Relaxed structures from a DFT study of C2H5 adsorbed on Ni/Si-terminated NiSi(111)

They can include metastable forms and reference structures, such as a clean host or a free molecule. Learned potentials proposed many of the starting structures, and made any amorphous part.

A slab (C2H5Ni42Si48), relaxed in rev-vdW-DF2 with the first 51 atoms held:
97
Lattice="12.2077 0 0 -3.6401 9.4845 0 0 0 25" pbc="T T F"
Si 10.925 0.632 6
Si 5.643 3.794 6
Si 0.36 6.955 6
Ni 10.224 2.833 6.214
Ni 4.942 5.995 6.214
Ni -0.341 9.156 6.214
Si 5.426 0.475 6.349
Si 0.144 3.637 6.349
Si 7.069 6.798 6.349
Si 1.746 1.488 6.425
Si 8.671 4.65 6.425
Si 3.389 7.811 6.425
Ni 3.874 2.291 6.56
Ni -1.409 5.453 6.56
Ni 5.516 8.614 6.56
Si 8.455 1.331 6.774
Si 3.172 4.492 6.774
Si -2.11 7.654 6.774
Ni 6.365 2.25 7.511
Ni 1.083 5.412 7.511
Ni 8.008 8.573 7.511
Ni -0.119 1.743 7.78
Ni 6.806 4.905 7.78
Ni 1.523 8.066 7.78
Si 9.998 2.662 8.517
Si 4.716 5.824 8.517
Si -0.567 8.985 8.517
Ni 2.372 1.702 8.731
Ni 9.297 4.863 8.731
Ni 4.015 8.025 8.731
Si 6.102 0.357 8.942
Si 4.499 2.505 8.866
Si 0.82 3.518 8.942
Si -0.783 5.667 8.866
Si 7.745 6.68 8.942
Si 6.142 8.828 8.866
Ni 8.229 1.16 9.077
Ni 2.947 4.321 9.077
Ni -2.336 7.483 9.077
Si 0.603 0.2 9.291
Si 7.528 3.361 9.291
Si 2.246 6.522 9.291
Ni 10.721 1.119 10.028
Ni 5.438 4.28 10.028
Ni 0.156 7.441 10.028
Ni 4.236 0.612 10.296
Ni -1.046 3.773 10.296
Ni 5.879 6.934 10.296
Si 2.147 1.531 11.033
Si 9.072 4.692 11.033
Si 3.789 7.854 11.033
Ni 1.439 3.715 11.23
Ni 8.368 6.882 11.227
Ni 6.707 0.564 11.258
Si 8.855 1.337 11.418
Si 3.574 4.512 11.409
Si -1.7 7.678 11.429
Si 5.167 2.379 11.459
Si -0.114 5.53 11.483
Si 6.809 8.689 11.502
Ni 0.385 0.005 11.575
Ni 7.306 3.168 11.574
Ni 2.022 6.332 11.575
Si -0.322 2.222 11.798
Si 6.612 5.389 11.792
Si 1.32 8.543 11.765
Ni 9.764 3.135 12.541
Ni 4.489 6.299 12.54
Ni -0.802 9.469 12.61
Ni 3.287 2.619 12.827
Ni -1.998 5.771 12.855
Ni 4.909 8.942 12.869
Si 1.275 3.426 13.632
Si 8.2 6.623 13.632
Si 6.5 0.287 13.654
Ni 5.722 2.525 13.669
Ni 0.454 5.666 13.705
Ni 7.359 8.854 13.726
Si 0.92 0.077 13.937
Si 7.851 3.198 13.931
Si 2.588 6.347 13.933
Ni 1.149 8.156 13.93
Si 9.483 1.241 14.034
Ni -0.522 1.872 13.993
Si 4.229 4.384 14.012
Ni 6.433 5.028 13.983
Si -1.059 7.542 14.012
Si -1.082 4.073 14.23
Si 5.838 7.232 14.241
Si 4.141 0.963 14.307
C 3.741 1.046 16.169
H 3.305 2.045 16.347
H 2.947 0.308 16.38
H 5.751 1.544 16.877
H 1.738 9.292 16.924
C 4.953 0.811 17.077
H 4.672 0.901 18.137

A slab (C2H5Ni42Si48), relaxed in rev-vdW-DF2 with the first 51 atoms held:
97
Lattice="12.2077 0 0 -3.6401 9.4845 0 0 0 25" pbc="T T F"
Si 10.925 0.632 6
Si 5.643 3.794 6
Si 0.36 6.955 6
Ni 10.224 2.833 6.214
Ni 4.942 5.995 6.214
Ni -0.341 9.156 6.214
Si 5.426 0.475 6.349
Si 0.144 3.637 6.349
Si 7.069 6.798 6.349
Si 1.746 1.488 6.425
Si 8.671 4.65 6.425
Si 3.389 7.811 6.425
Ni 3.874 2.291 6.56
Ni -1.409 5.453 6.56
Ni 5.516 8.614 6.56
Si 8.455 1.331 6.774
Si 3.172 4.492 6.774
Si -2.11 7.654 6.774
Ni 6.365 2.25 7.511
Ni 1.083 5.412 7.511
Ni 8.008 8.573 7.511
Ni -0.119 1.743 7.78
Ni 6.806 4.905 7.78
Ni 1.523 8.066 7.78
Si 9.998 2.662 8.517
Si 4.716 5.824 8.517
Si -0.567 8.985 8.517
Ni 2.372 1.702 8.731
Ni 9.297 4.863 8.731
Ni 4.015 8.025 8.731
Si 6.102 0.357 8.942
Si 4.499 2.505 8.866
Si 0.82 3.518 8.942
Si -0.783 5.667 8.866
Si 7.745 6.68 8.942
Si 6.142 8.828 8.866
Ni 8.229 1.16 9.077
Ni 2.947 4.321 9.077
Ni -2.336 7.483 9.077
Si 0.603 0.2 9.291
Si 7.528 3.361 9.291
Si 2.246 6.522 9.291
Ni 10.721 1.119 10.028
Ni 5.438 4.28 10.028
Ni 0.156 7.441 10.028
Ni 4.236 0.612 10.296
Ni -1.046 3.773 10.296
Ni 5.879 6.934 10.296
Si 2.147 1.531 11.033
Si 9.072 4.692 11.033
Si 3.789 7.854 11.033
Ni 6.725 0.559 11.226
Ni 8.364 6.877 11.23
Ni 1.424 3.725 11.259
Si 8.866 1.355 11.428
Si 3.573 4.499 11.418
Si -1.709 7.674 11.409
Si 5.167 2.366 11.502
Si -0.116 5.54 11.458
Si 6.811 8.691 11.483
Ni 0.379 0.009 11.575
Ni 7.31 3.167 11.576
Ni 2.023 6.329 11.574
Si -0.323 2.22 11.766
Si 6.603 5.384 11.798
Si 1.329 8.551 11.792
Ni 4.481 6.296 12.541
Ni -0.794 9.461 12.541
Ni 9.763 3.147 12.612
Ni -1.996 5.782 12.826
Ni 3.267 2.619 12.87
Ni 4.927 8.932 12.854
Si 6.557 0.301 13.632
Si 8.199 6.588 13.631
Ni 5.717 2.531 13.727
Si 1.217 3.449 13.655
Ni 0.439 5.687 13.668
Ni 7.378 8.828 13.705
Si 0.945 0.024 13.934
Ni -0.493 1.834 13.931
Si 7.845 3.241 13.938
Si 2.568 6.36 13.931
Si 9.506 1.218 14.011
Si 4.2 4.403 14.034
Ni 6.402 5.035 13.993
Si -1.054 7.546 14.012
Ni 1.15 8.19 13.983
Si 4.196 0.909 14.241
Si 5.842 7.235 14.23
Si -1.143 4.125 14.307
C -1.546 4.216 16.168
H 10.097 5.154 16.314
H 9.976 3.387 16.412
H 0.374 5.015 16.849
H 0.257 3.245 16.939
C -0.308 4.18 17.072
H -0.596 4.252 18.132

A slab (C2H5Ni42Si48), relaxed in rev-vdW-DF2 with the first 51 atoms held:
97
Lattice="12.2077 0 0 -3.6401 9.4845 0 0 0 25" pbc="T T F"
Si 10.925 0.632 6
Si 5.643 3.794 6
Si 0.36 6.955 6
Ni 10.224 2.833 6.214
Ni 4.942 5.995 6.214
Ni -0.341 9.156 6.214
Si 5.426 0.475 6.349
Si 0.144 3.637 6.349
Si 7.069 6.798 6.349
Si 1.746 1.488 6.425
Si 8.671 4.65 6.425
Si 3.389 7.811 6.425
Ni 3.874 2.291 6.56
Ni -1.409 5.453 6.56
Ni 5.516 8.614 6.56
Si 8.455 1.331 6.774
Si 3.172 4.492 6.774
Si -2.11 7.654 6.774
Ni 6.365 2.25 7.511
Ni 1.083 5.412 7.511
Ni 8.008 8.573 7.511
Ni -0.119 1.743 7.78
Ni 6.806 4.905 7.78
Ni 1.523 8.066 7.78
Si 9.998 2.662 8.517
Si 4.716 5.824 8.517
Si -0.567 8.985 8.517
Ni 2.372 1.702 8.731
Ni 9.297 4.863 8.731
Ni 4.015 8.025 8.731
Si 6.102 0.357 8.942
Si 4.499 2.505 8.866
Si 0.82 3.518 8.942
Si -0.783 5.667 8.866
Si 7.745 6.68 8.942
Si 6.142 8.828 8.866
Ni 8.229 1.16 9.077
Ni 2.947 4.321 9.077
Ni -2.336 7.483 9.077
Si 0.603 0.2 9.291
Si 7.528 3.361 9.291
Si 2.246 6.522 9.291
Ni 10.721 1.119 10.028
Ni 5.438 4.28 10.028
Ni 0.156 7.441 10.028
Ni 4.236 0.612 10.296
Ni -1.046 3.773 10.296
Ni 5.879 6.934 10.296
Si 2.147 1.531 11.033
Si 9.072 4.692 11.033
Si 3.789 7.854 11.033
Ni 6.726 0.56 11.226
Ni 8.365 6.876 11.227
Ni 1.424 3.725 11.258
Si 8.866 1.356 11.428
Si 3.572 4.5 11.418
Si -1.709 7.674 11.408
Si 5.166 2.367 11.501
Si -0.117 5.54 11.464
Si 6.811 8.691 11.485
Ni 0.379 0.009 11.575
Ni 7.31 3.168 11.576
Ni 2.021 6.33 11.576
Si -0.323 2.22 11.766
Si 6.601 5.384 11.798
Si 1.329 8.552 11.791
Ni 4.479 6.298 12.543
Ni -0.793 9.463 12.538
Ni 9.764 3.147 12.612
Ni -1.998 5.782 12.835
Ni 3.266 2.621 12.869
Ni 4.926 8.932 12.854
Si 6.556 0.302 13.631
Si 8.196 6.593 13.625
Ni 5.717 2.533 13.726
Si 1.214 3.453 13.655
Ni 0.435 5.688 13.679
Ni 7.376 8.83 13.708
Si 0.943 0.025 13.935
Ni -0.494 1.837 13.931
Si 7.845 3.243 13.938
Si 2.565 6.361 13.934
Si 9.505 1.219 14.007
Si 4.199 4.404 14.032
Ni 6.401 5.036 13.992
Si -1.054 7.553 14.001
Ni 1.15 8.193 13.982
Si 4.195 0.912 14.24
Si 5.839 7.237 14.235
Si -1.147 4.129 14.319
C -1.55 4.123 16.188
H 9.195 5.745 16.317
H 9.93 3.31 16.355
H -0.619 3.809 16.691
H -1.339 6.253 16.651
C -2.064 5.436 16.784
H 9.962 5.325 17.864
